Relaxed structures: MgInF5

In MgInF5, every F atom was replaced by H or Cl. Each began in the structure of MgInF5, and the atoms and the lattice relaxed within its symmetry.

MgInF5 (Immm), unstable to distortion according to a learned potential, relaxed in HSE06 (VASP):
{"group": "Immm", "cell": {"a": 3.677, "b": 6.586, "c": 7.992}, "sites": [["F", "2b", 0, 0.5, 0.5], ["F", "4g", 0, 0.3108, 0], ["F", "4i", 0, 0, 0.2522], ["In", "2c", 0, 0, 0.5], ["Mg", "2a", 0, 0, 0]]}

MgInF5 (Immm), unstable to distortion according to a learned potential, relaxed in PBEsol (GPAW):
{"group": "Immm", "cell": {"a": 3.681, "b": 6.561, "c": 7.994}, "sites": [["F", "2b", 0, 0.5, 0.5], ["F", "4g", 0, 0.3109, 0], ["F", "4i", 0, 0, 0.2528], ["In", "2c", 0, 0, 0.5], ["Mg", "2a", 0, 0, 0]]}

MgInF5 (Immm), unstable to distortion according to a learned potential, relaxed in r2SCAN (VASP):
{"group": "Immm", "cell": {"a": 3.678, "b": 6.49, "c": 7.96}, "sites": [["F", "2b", 0, 0.5, 0.5], ["F", "4g", 0, 0.3097, 0], ["F", "4i", 0, 0, 0.2507], ["In", "2c", 0, 0, 0.5], ["Mg", "2a", 0, 0, 0]]}

MgInF5 (Immm), unstable to distortion according to a learned potential, relaxed in MS2 (GPAW):
{"group": "Immm", "cell": {"a": 3.682, "b": 6.558, "c": 8.002}, "sites": [["F", "2b", 0, 0.5, 0.5], ["F", "4g", 0, 0.3109, 0], ["F", "4i", 0, 0, 0.2526], ["In", "2c", 0, 0, 0.5], ["Mg", "2a", 0, 0, 0]]}

MgInF5 (Immm), unstable to distortion according to a learned potential, relaxed in MS0 (VASP):
{"group": "Immm", "cell": {"a": 3.672, "b": 6.536, "c": 7.982}, "sites": [["F", "2b", 0, 0.5, 0.5], ["F", "4g", 0, 0.3102, 0], ["F", "4i", 0, 0, 0.2504], ["In", "2c", 0, 0, 0.5], ["Mg", "2a", 0, 0, 0]]}

MgInH5 (Immm), unstable to distortion according to a learned potential, relaxed in PBEsol (GPAW):
{"group": "Immm", "cell": {"a": 3.501, "b": 6.296, "c": 7.602}, "sites": [["H", "2b", 0, 0.5, 0.5], ["H", "4g", 0, 0.3135, 0], ["H", "4i", 0, 0, 0.2688], ["In", "2c", 0, 0, 0.5], ["Mg", "2a", 0, 0, 0]]}

MgInH5 (Immm), unstable to distortion according to a learned potential, relaxed in r2SCAN (VASP):
{"group": "Immm", "cell": {"a": 3.49, "b": 6.341, "c": 7.58}, "sites": [["H", "2b", 0, 0.5, 0.5], ["H", "4g", 0, 0.3108, 0], ["H", "4i", 0, 0, 0.2686], ["In", "2c", 0, 0, 0.5], ["Mg", "2a", 0, 0, 0]]}

MgInH5 (Immm), unstable to distortion according to a learned potential, relaxed in MS0 (VASP):
{"group": "Immm", "cell": {"a": 3.478, "b": 6.36, "c": 7.58}, "sites": [["H", "2b", 0, 0.5, 0.5], ["H", "4g", 0, 0.3112, 0], ["H", "4i", 0, 0, 0.2681], ["In", "2c", 0, 0, 0.5], ["Mg", "2a", 0, 0, 0]]}

MgInCl5 (Immm), unstable to distortion according to a learned potential, relaxed in PBEsol (GPAW):
{"group": "Immm", "cell": {"a": 4.538, "b": 8.137, "c": 10.105}, "sites": [["Cl", "2b", 0, 0.5, 0.5], ["Cl", "4g", 0, 0.3064, 0], ["Cl", "4i", 0, 0, 0.2677], ["In", "2c", 0, 0, 0.5], ["Mg", "2a", 0, 0, 0]]}

MgInCl5 (Immm), unstable to distortion according to a learned potential, relaxed in r2SCAN (VASP):
{"group": "Immm", "cell": {"a": 4.541, "b": 8.188, "c": 10.157}, "sites": [["Cl", "2b", 0, 0.5, 0.5], ["Cl", "4g", 0, 0.3053, 0], ["Cl", "4i", 0, 0, 0.2684], ["In", "2c", 0, 0, 0.5], ["Mg", "2a", 0, 0, 0]]}

MgInCl5 (Immm), unstable to distortion according to a learned potential, relaxed in MS2 (GPAW):
{"group": "Immm", "cell": {"a": 4.544, "b": 8.179, "c": 10.177}, "sites": [["Cl", "2b", 0, 0.5, 0.5], ["Cl", "4g", 0, 0.3058, 0], ["Cl", "4i", 0, 0, 0.2691], ["In", "2c", 0, 0, 0.5], ["Mg", "2a", 0, 0, 0]]}

MgInCl5 (Immm), unstable to distortion according to a learned potential, relaxed in MS0 (VASP):
{"group": "Immm", "cell": {"a": 4.542, "b": 8.199, "c": 10.227}, "sites": [["Cl", "2b", 0, 0.5, 0.5], ["Cl", "4g", 0, 0.3048, 0], ["Cl", "4i", 0, 0, 0.2697], ["In", "2c", 0, 0, 0.5], ["Mg", "2a", 0, 0, 0]]}
